Relaxed point defects in Ge4Se3S (P-1)

Each is one defect in a periodic cell, named by the atoms that it adds and removes. Nearby atoms may have rearranged, and its site needn't be the most stable one. Unless it was free, the lattice is the bulk crystal's, which may come from another functional.

S in place of one Ge atom (Ge31S9Se24, charge +1, atomic moments summing to 0.7 μB), relaxed in r2SCAN+rVV10:
64
Lattice="-11.7535 0.0057 -0.0217 3.5348 -2.9501 -10.8443 -3.7188 -11.5501 0.0062" pbc="T T T"
Ge -5.909 -13.428 -9.562
Ge -11.775 -13.441 -9.507
Ge -9.334 -10.569 -9.479
Ge -6.977 -7.669 -9.506
Ge -1.084 -7.647 -9.527
Ge -3.452 -10.588 -9.445
Ge -4.52 -4.81 -9.415
Ge 1.32 -4.786 -9.427
Se -8.412 -13.827 -9.276
Se -9.47 -8.04 -9.25
Se -3.591 -8.037 -9.254
Se -2.526 -13.805 -9.22
Se -5.975 -10.901 -9.238
Se -0.094 -10.906 -9.222
Se -7.053 -5.141 -9.245
Se -1.202 -5.124 -9.228
S -8.877 -10.932 -7.108
S -3.009 -10.919 -7.079
S -9.975 -5.131 -7.082
Se -1.765 -2.206 -7.053
Se -6.546 -7.985 -7.009
Se -0.667 -8 -7.024
S -4.104 -5.135 -7.049
Se -7.657 -2.202 -7.006
Ge -8.857 -13.349 -6.764
Ge -12.359 -10.546 -6.75
Ge -7.591 -4.747 -6.769
Ge -2.967 -13.34 -6.719
Ge -6.495 -10.553 -6.739
Ge -4.035 -7.552 -6.714
Ge -9.908 -7.55 -6.746
Ge -1.707 -4.739 -6.733
Ge -10.086 -9.768 -4.243
Ge -7.837 -6.927 -4.201
Ge -5.467 -3.97 -4.209
Ge -6.905 -12.648 -4.128
Ge -4.353 -9.716 -4.139
Ge -2.041 -6.94 -4.144
Ge 0.226 -3.92 -4.06
Se -9.816 -12.242 -3.979
Se -4.297 -12.235 -3.868
Se -5.349 -6.501 -3.862
Se -11.296 -6.435 -3.857
S -1.943 -9.359 -3.827
S -7.74 -9.308 -3.807
S -3.115 -3.549 -3.82
S -9.026 -1.52 -3.682
S -9.131 -3.554 -3.596
Se -10.728 -9.354 -1.734
Se -8.318 -6.494 -1.665
Se -5.97 -3.564 -1.691
Se -4.836 -9.342 -1.631
Se -2.463 -6.458 -1.638
Se -11.985 -3.529 -1.604
Se -9.485 -0.758 -1.605
Se -3.46 -0.686 -1.608
Ge -13.228 -9.659 -1.522
Ge -5.995 -1.022 -1.501
Ge -7.342 -9.689 -1.406
Ge -10.828 -6.834 -1.367
Ge -2.731 -3.92 -1.424
Ge -0.351 -1.001 -1.395
Ge -4.952 -6.821 -1.34
Ge -8.372 -4.059 -1.09

Se in place of one Ge atom (Ge31S8Se25, charge +2), loosely relaxed in r2SCAN+rVV10:
64
Lattice="-11.7535 0.0057 -0.0217 3.5348 -2.9501 -10.8443 -3.7188 -11.5501 0.0062" pbc="T T T"
Ge -5.94 -13.353 -9.66
Ge -6.952 -7.666 -9.58
Ge -1.113 -7.651 -9.6
Ge -3.491 -10.519 -9.481
Ge -4.496 -4.799 -9.476
Ge -9.213 -10.651 -9.421
Ge 1.444 -4.913 -9.406
Se -8.42 -13.802 -9.272
Se -6.011 -10.84 -9.255
Se -9.454 -8.122 -9.262
Se -3.606 -8 -9.253
Se -7.028 -5.113 -9.271
Se -11.902 -13.353 -9.189
Se -1.093 -5.125 -9.237
Se -2.493 -13.855 -9.106
Se -0.09 -10.946 -9.112
Se -0.662 -7.988 -7.062
Se -6.54 -7.944 -7.056
S -9.887 -5.243 -7.067
S -4.054 -5.113 -7.1
Se -1.792 -2.184 -7.114
S -8.828 -10.957 -7.045
S -3.089 -10.84 -7.043
Se -7.542 -2.27 -6.897
Ge -7.505 -4.929 -6.774
Ge -8.643 -13.351 -6.746
Ge -6.454 -10.491 -6.724
Ge -9.877 -7.662 -6.744
Ge -4.016 -7.523 -6.73
Ge -1.675 -4.723 -6.739
Ge -0.756 -10.448 -6.506
Ge -3.114 -13.182 -6.405
Ge -10.244 -9.75 -4.158
Ge -4.399 -9.703 -4.157
Ge -7.917 -6.938 -4.161
Ge -2.034 -6.91 -4.17
Ge -11.288 -3.971 -4.159
Ge -5.446 -3.978 -4.123
Ge -9.015 -1.158 -4.072
Ge -3.161 -1.189 -4.149
Se -4.349 -12.282 -3.906
S -1.986 -9.345 -3.857
Se -11.265 -6.503 -3.885
Se -5.398 -6.522 -3.861
Se -10.219 -12.293 -3.842
S -7.861 -9.357 -3.838
S -8.919 -3.561 -3.79
S -3.055 -3.587 -3.819
Se -10.786 -9.355 -1.675
Se -8.337 -6.47 -1.666
Se -2.465 -6.479 -1.659
Se -11.838 -3.586 -1.686
Se -3.537 -0.693 -1.669
Se -4.877 -9.388 -1.649
Se -5.94 -3.61 -1.631
Se -9.452 -0.666 -1.63
Ge -13.309 -9.663 -1.491
Ge -7.403 -9.705 -1.472
Ge -4.961 -6.858 -1.368
Ge -10.844 -6.819 -1.383
Ge -8.464 -3.942 -1.415
Ge -2.606 -3.947 -1.447
Ge -0.198 -1.079 -1.374
Ge -6.027 -1.085 -1.34

Se in place of one Ge atom (Ge31S8Se25, charge +1, atomic moments summing to 0.7 μB), relaxed in r2SCAN+rVV10:
64
Lattice="-11.7535 0.0057 -0.0217 3.5348 -2.9501 -10.8443 -3.7188 -11.5501 0.0062" pbc="T T T"
Ge -5.926 -13.394 -9.618
Ge -6.91 -7.708 -9.557
Ge -9.41 -10.529 -9.51
Ge -1.018 -7.739 -9.457
Ge -4.454 -4.825 -9.468
Ge -3.472 -10.595 -9.436
Ge 1.407 -4.898 -9.395
Se -8.407 -13.83 -9.278
Se -6.009 -10.885 -9.265
Se -0.194 -10.584 -9.265
Se -3.533 -8.064 -9.251
Se -6.97 -5.188 -9.262
Se -11.958 -13.548 -9.247
Se -9.42 -8.018 -9.245
Se -1.097 -5.139 -9.231
Se -2.526 -13.9 -9.075
S -8.893 -10.948 -7.121
S -4.025 -5.161 -7.097
Se -1.783 -2.191 -7.082
S -3.052 -10.842 -7.032
Se -6.498 -7.997 -7.043
S -9.858 -5.22 -7.049
Se -7.579 -2.313 -6.974
Se -0.646 -7.928 -6.948
Ge -8.71 -13.327 -6.783
Ge -6.508 -10.549 -6.772
Ge -7.463 -4.934 -6.775
Ge -1.646 -4.744 -6.752
Ge -0.64 -10.471 -6.747
Ge -9.843 -7.618 -6.716
Ge -3.971 -7.579 -6.739
Ge -3.09 -13.177 -6.387
Ge -10.263 -9.734 -4.156
Ge -7.913 -6.934 -4.164
Ge -2.029 -6.916 -4.16
Ge -3.167 -1.166 -4.153
Ge -4.385 -9.692 -4.134
Ge -11.297 -3.968 -4.149
Ge -5.446 -3.972 -4.13
Ge -9.035 -1.137 -4.082
Se -10.236 -12.283 -3.864
Se -4.353 -12.272 -3.893
Se -11.26 -6.499 -3.858
Se -5.395 -6.518 -3.86
S -7.875 -9.347 -3.832
S -1.99 -9.333 -3.807
S -3.061 -3.568 -3.806
S -8.926 -3.546 -3.792
Se -10.791 -9.352 -1.661
Se -8.337 -6.467 -1.665
Se -2.472 -6.456 -1.655
Se -11.84 -3.583 -1.673
Se -3.553 -0.685 -1.664
Se -4.893 -9.375 -1.632
Se -5.948 -3.596 -1.647
Se -9.453 -0.667 -1.62
Ge -13.316 -9.657 -1.456
Ge -7.421 -9.699 -1.467
Ge -10.84 -6.82 -1.354
Ge -4.976 -6.844 -1.354
Ge -8.462 -3.939 -1.421
Ge -2.613 -3.928 -1.431
Ge -6.045 -1.073 -1.364
Ge -0.194 -1.08 -1.357

Ge in place of one S atom (Ge33S7Se24, charge -2), loosely relaxed in r2SCAN+rVV10:
64
Lattice="-11.7535 0.0057 -0.0217 3.5348 -2.9501 -10.8443 -3.7188 -11.5501 0.0062" pbc="T T T"
Ge -6.973 -7.572 -9.696
Ge -4.581 -4.827 -9.562
Ge -11.726 -13.478 -9.529
Ge -5.884 -13.482 -9.525
Ge -9.337 -10.517 -9.485
Ge -1.028 -7.729 -9.495
Ge -3.394 -10.62 -9.416
Ge 1.449 -4.854 -9.37
Se -1.086 -5.202 -9.259
Se -7.039 -5.122 -9.308
Se -2.467 -13.854 -9.221
Se -8.381 -13.814 -9.239
Se -5.923 -10.959 -9.225
Se -0.079 -10.936 -9.239
Se -3.538 -8.098 -9.218
Se -9.49 -7.991 -9.242
S -4.064 -5.185 -7.153
S -8.857 -10.896 -7.106
Se -6.526 -7.951 -7.133
S -2.971 -10.982 -7.04
Se -0.65 -8.022 -6.985
S -10.048 -5.132 -7.012
Se -1.713 -2.277 -7.038
Se -7.608 -2.113 -7.02
Ge -6.477 -10.46 -6.767
Ge -4.032 -7.552 -6.753
Ge -8.815 -13.308 -6.74
Ge -12.338 -10.611 -6.689
Ge -9.897 -7.533 -6.709
Ge -1.666 -4.829 -6.75
Ge 0.8 -1.846 -6.715
Ge -7.799 -4.531 -6.031
Ge -12.689 -12.666 -4.238
Ge -4.361 -9.796 -4.158
Ge 0.37 -4.03 -4.22
Ge -3.1 -1.139 -4.164
Ge -10.238 -9.738 -4.143
Ge -2.053 -6.959 -4.147
Ge -7.972 -6.849 -4.056
Ge -5.55 -3.904 -4.048
Se -10.155 -12.257 -3.855
Se -11.312 -6.569 -3.852
Ge -8.929 -3.602 -3.941
Se -4.299 -12.31 -3.791
S -7.874 -9.307 -3.825
S -2 -9.345 -3.762
Se -5.467 -6.445 -3.818
S -3.136 -3.536 -3.81
Se -4.911 -9.351 -1.672
Se -2.516 -6.422 -1.65
Se -11.89 -3.639 -1.731
Se -9.382 -0.677 -1.726
Se -3.535 -0.653 -1.663
Se -10.772 -9.371 -1.646
Se -8.357 -6.485 -1.576
Se -5.968 -3.566 -1.575
Ge -7.424 -9.678 -1.457
Ge -8.493 -3.926 -1.488
Ge -13.294 -9.722 -1.409
Ge -2.657 -3.878 -1.443
Ge -10.869 -6.84 -1.333
Ge -4.991 -6.835 -1.319
Ge -6.037 -1.026 -1.332
Ge -0.07 -1.163 -1.203

Ge in place of one S atom (Ge33S7Se24, charge -1, atomic moments summing to 0.6 μB), relaxed in r2SCAN+rVV10:
64
Lattice="-11.7535 0.0057 -0.0217 3.5348 -2.9501 -10.8443 -3.7188 -11.5501 0.0062" pbc="T T T"
Ge -6.977 -7.57 -9.656
Ge -11.747 -13.477 -9.529
Ge -5.886 -13.471 -9.515
Ge -9.341 -10.522 -9.475
Ge -1.052 -7.727 -9.493
Ge -4.586 -4.813 -9.534
Ge -3.408 -10.616 -9.41
Ge 1.425 -4.849 -9.379
Se -9.488 -7.99 -9.251
Se -1.107 -5.193 -9.254
Se -7.051 -5.113 -9.28
Se -2.486 -13.85 -9.229
Se -8.388 -13.804 -9.243
Se -5.935 -10.945 -9.226
Se -0.086 -10.932 -9.207
Se -3.558 -8.088 -9.219
S -8.862 -10.891 -7.102
Se -6.539 -7.955 -7.115
S -4.081 -5.17 -7.135
S -2.989 -10.974 -7.037
Se -0.665 -8.024 -6.984
S -10.055 -5.131 -7.016
Se -1.724 -2.271 -7.029
Se -7.62 -2.119 -7.021
Ge -6.478 -10.469 -6.757
Ge -1.686 -4.823 -6.752
Ge -8.817 -13.305 -6.749
Ge -12.36 -10.586 -6.694
Ge -9.903 -7.542 -6.729
Ge -4.042 -7.549 -6.748
Ge 0.791 -1.847 -6.725
Ge -7.808 -4.533 -6.12
Ge -4.356 -9.808 -4.158
Ge 0.379 -4.064 -4.186
Ge -3.067 -1.15 -4.181
Ge -8.896 -1.126 -4.177
Ge -10.233 -9.699 -4.149
Ge -2.075 -6.979 -4.139
Ge -7.946 -6.881 -4.108
Ge -5.502 -3.912 -4.082
Ge -8.914 -3.635 -3.986
Se -10.156 -12.231 -3.86
Se -11.327 -6.564 -3.853
Se -4.28 -12.318 -3.78
S -1.988 -9.373 -3.766
S -7.862 -9.314 -3.834
Se -5.448 -6.454 -3.827
S -3.097 -3.555 -3.812
Se -4.908 -9.355 -1.67
Se -11.874 -3.651 -1.713
Se -9.361 -0.686 -1.695
Se -3.532 -0.653 -1.673
Se -10.761 -9.357 -1.648
Se -2.515 -6.451 -1.634
Se -8.361 -6.445 -1.622
Se -5.973 -3.556 -1.604
Ge -7.418 -9.679 -1.462
Ge -8.499 -3.892 -1.482
Ge -13.279 -9.714 -1.407
Ge -2.646 -3.906 -1.444
Ge -10.86 -6.821 -1.328
Ge -4.998 -6.842 -1.322
Ge -6.026 -1.021 -1.328
Ge -0.06 -1.172 -1.188

Ge in place of one Se atom (Ge33S8Se23, charge -2), loosely relaxed in r2SCAN+rVV10:
64
Lattice="-11.7535 0.0057 -0.0217 3.5348 -2.9501 -10.8443 -3.7188 -11.5501 0.0062" pbc="T T T"
Ge -4.818 -4.533 -10.35
Ge -11.766 -13.487 -9.556
Ge -5.885 -13.442 -9.489
Ge -9.303 -10.624 -9.496
Ge -6.968 -7.645 -9.541
Ge -1.084 -7.645 -9.465
Ge -3.4 -10.538 -9.383
Ge 1.344 -4.839 -9.43
Se -8.394 -13.713 -9.289
Se -7.147 -5.136 -9.3
Se -2.502 -13.854 -9.179
Se -0.061 -10.955 -9.211
Se -5.918 -10.9 -9.191
Se -9.46 -8.063 -9.228
Se -1.193 -5.148 -9.15
Se -3.564 -8.025 -9.147
S -8.843 -10.959 -7.079
Se -7.584 -2.249 -7.062
S -2.943 -10.965 -7.013
Se -6.537 -7.962 -7.024
Se -0.62 -8.035 -6.974
S -9.892 -5.191 -7.047
S -4.063 -5.146 -7.009
Se -1.757 -2.212 -6.991
Ge -7.482 -4.788 -6.788
Ge -5.059 -1.845 -6.775
Ge -12.316 -10.59 -6.709
Ge -6.487 -10.515 -6.711
Ge -9.847 -7.592 -6.719
Ge 0.801 -1.823 -6.652
Ge -4.015 -7.461 -6.622
Ge -1.769 -4.774 -6.641
Ge -2.047 -6.956 -4.157
Ge -11.319 -3.99 -4.161
Ge -5.412 -3.98 -4.223
Ge -6.881 -12.661 -4.119
Ge -4.355 -9.75 -4.112
Ge -10.242 -9.726 -4.135
Ge -7.927 -6.905 -4.128
Ge -9.045 -1.152 -4.028
Se -10.229 -12.281 -3.907
Se -4.378 -12.282 -3.773
S -7.851 -9.322 -3.8
Se -11.275 -6.53 -3.842
Se -5.408 -6.509 -3.804
S -8.932 -3.588 -3.826
S -3.069 -3.523 -3.78
S -1.982 -9.341 -3.742
Se -11.858 -3.632 -1.666
Se -5.997 -3.553 -1.697
Se -10.715 -9.37 -1.646
Se -4.881 -9.364 -1.617
Se -8.351 -6.444 -1.621
Se -2.493 -6.432 -1.648
Ge -9.485 -0.664 -1.597
Se -3.618 -0.644 -1.621
Ge -8.494 -3.878 -1.486
Ge -13.257 -9.729 -1.376
Ge -7.424 -9.674 -1.41
Ge -2.605 -3.919 -1.407
Ge -6.128 -1.036 -1.439
Ge -10.835 -6.859 -1.333
Ge -4.965 -6.836 -1.293
Ge -0.167 -1.101 -1.262

Ge in place of one Se atom (Ge33S8Se23, charge -1, atomic moments summing to 0.6 μB), loosely relaxed in r2SCAN+rVV10:
64
Lattice="-11.7535 0.0057 -0.0217 3.5348 -2.9501 -10.8443 -3.7188 -11.5501 0.0062" pbc="T T T"
Ge -4.823 -4.537 -10.286
Ge -11.76 -13.473 -9.542
Ge -5.882 -13.432 -9.492
Ge -9.305 -10.599 -9.48
Ge -6.964 -7.653 -9.522
Ge -1.096 -7.644 -9.47
Ge -3.411 -10.526 -9.396
Ge 1.312 -4.83 -9.431
Se -8.396 -13.722 -9.288
Se -7.145 -5.13 -9.313
Se -2.504 -13.847 -9.186
Se -5.929 -10.891 -9.202
Se -0.064 -10.944 -9.206
Se -9.459 -8.053 -9.222
Se -3.575 -8.012 -9.152
Se -1.21 -5.143 -9.156
S -8.849 -10.958 -7.08
S -9.901 -5.177 -7.07
Se -7.593 -2.245 -7.051
S -2.956 -10.952 -7.025
Se -6.542 -7.963 -7.011
Se -0.629 -8.02 -6.977
S -4.076 -5.14 -6.993
Se -1.767 -2.203 -6.994
Ge -7.492 -4.786 -6.796
Ge -5.067 -1.848 -6.778
Ge -2.935 -13.362 -6.677
Ge -12.327 -10.572 -6.721
Ge -6.486 -10.517 -6.721
Ge -9.859 -7.581 -6.722
Ge -4.02 -7.465 -6.628
Ge -1.777 -4.769 -6.647
Ge -2.043 -6.945 -4.16
Ge -5.396 -4.008 -4.243
Ge -4.348 -9.751 -4.127
Ge -10.248 -9.724 -4.141
Ge -7.919 -6.917 -4.13
Ge 0.424 -3.971 -4.149
Ge -3.151 -1.156 -4.131
Ge -9.064 -1.129 -4.062
Se -10.243 -12.268 -3.856
Se -4.358 -12.3 -3.797
S -7.864 -9.336 -3.79
S -1.971 -9.342 -3.758
Se -11.274 -6.501 -3.839
Se -5.403 -6.53 -3.797
S -3.053 -3.565 -3.776
S -8.951 -3.547 -3.807
Se -11.886 -3.629 -1.65
Se -5.985 -3.563 -1.703
Se -4.877 -9.386 -1.628
Se -10.739 -9.338 -1.639
Se -2.483 -6.469 -1.637
Se -8.342 -6.443 -1.622
Ge -9.439 -0.656 -1.562
Se -3.565 -0.67 -1.625
Ge -8.478 -3.9 -1.455
Ge -13.227 -9.721 -1.416
Ge -7.407 -9.688 -1.404
Ge -2.643 -3.957 -1.393
Ge -6.07 -1.057 -1.383
Ge -4.964 -6.856 -1.281
Ge -10.832 -6.822 -1.326
Ge -0.12 -1.156 -1.332
